Relaxed point defects in NiP (Pbca)

Each is one defect in a periodic cell, named by the atoms that it adds and removes. Nearby atoms may have rearranged, and its site needn't be the most stable one. Unless it was free, the lattice is the bulk crystal's, which may come from another functional.

One interstitial He atom (HeNi8P8), relaxed in r2SCAN with the lattice free:
17
Lattice="-4.9209 0.2864 -0.0313 -0.0331 0.0294 -5.7642 0.3965 -7.5313 0.0459" pbc="T T T"
P -3.35 -0.539 -5.338
P -3.985 -3.989 -5.179
Ni -2.445 -2.475 -5.014
Ni 0.059 -2.273 -4.46
Ni -4.495 -6.949 -4.296
Ni -1.948 -6.44 -4.159
P -0.176 -5.269 -3.521
P -1.547 -1.023 -3.543
He -2.169 -3.743 -2.956
P -3.332 -6.149 -2.325
P -4.173 -2.216 -2.331
Ni -2.383 -1.076 -1.521
Ni 0.228 -4.685 -1.434
Ni -4.805 -0.282 -1.25
P -0.91 -2.8 -0.729
Ni -2.225 -4.772 -0.572
P -0.972 -6.596 -0.453
